Relaxed point defects in Sc5Zr3N8 (R-3m)

Each is one defect in a periodic cell, named by the atoms that it adds and removes. Nearby atoms may have rearranged, and its site needn't be the most stable one. Unless it was free, the lattice is the bulk crystal's, which may come from another functional.

One interstitial Mn atom (MnN32Sc20Zr12, net moment 4 μB), relaxed in r2SCAN with the lattice free:
65
Lattice="6.4501 3.724 -5.2676 6.4501 -3.724 5.2676 0 -7.448 -5.2676" pbc="T T T"
Sc 3.226 -5.586 -7.897
Sc 6.413 -5.546 -7.899
Sc 4.854 -2.846 -7.899
N 1.634 -6.505 -6.576
N 4.818 -6.505 -6.576
N 8.042 -6.483 -6.559
N 3.226 -3.748 -6.576
N 6.455 -3.722 -6.587
N 4.857 -0.967 -6.559
Zr 9.676 -7.452 -5.256
Zr 3.226 -7.44 -5.273
Zr 1.62 -4.659 -5.273
Zr 4.832 -4.659 -5.273
Zr 8.05 -4.66 -5.277
Zr 6.44 -1.871 -5.277
Zr 4.835 0.933 -5.256
Sc 0.035 -7.428 -5.237
Sc 6.417 -7.428 -5.237
Sc 3.226 -1.901 -5.237
N 3.226 -5.586 -3.97
N 6.454 -5.58 -3.961
N 9.676 -5.635 -3.963
N 4.845 -2.793 -3.961
N 8.057 -2.797 -3.969
N 6.408 0.025 -3.963
Mn 9.676 -1.862 -3.293
Sc 1.595 -6.527 -2.687
Sc 4.857 -6.527 -2.687
Sc 3.226 -3.703 -2.687
Sc 3.226 -9.301 -2.644
Sc 6.489 -9.27 -2.632
Sc 8.048 -6.57 -2.632
Sc 0.009 -3.729 -2.644
Sc 6.443 -3.729 -2.644
Sc 1.667 -0.918 -2.632
Sc 4.785 -0.918 -2.632
Sc 9.676 -4.069 -2.518
Sc 7.765 -0.759 -2.518
N 3.226 -7.482 -1.36
N 1.584 -4.638 -1.36
N 4.868 -4.638 -1.36
N 4.86 -10.207 -1.291
N 6.447 -7.446 -1.319
N 8.045 -4.691 -1.291
N 0.041 -1.86 -1.291
N 3.226 -1.866 -1.319
N 6.411 -1.86 -1.291
N 9.676 -1.862 -1.321
Sc 3.226 -5.586 -0.362
Zr 4.852 -8.384 -0.009
Zr 6.462 -5.595 -0.009
Zr 1.616 -2.779 -0.009
Zr 4.836 -2.779 -0.009
Zr 8.067 -2.791 0.011
N 6.448 -9.304 1.306
N 4.845 -6.521 1.298
N 8.057 -6.517 1.306
N 3.226 -3.716 1.298
N 6.494 -3.699 1.305
N 9.676 -3.716 1.304
N 1.617 -0.936 1.306
N 4.835 -0.936 1.306
N 8.071 -0.935 1.304
N 11.281 -0.935 1.304
Sc 5.137 -4.483 2.75
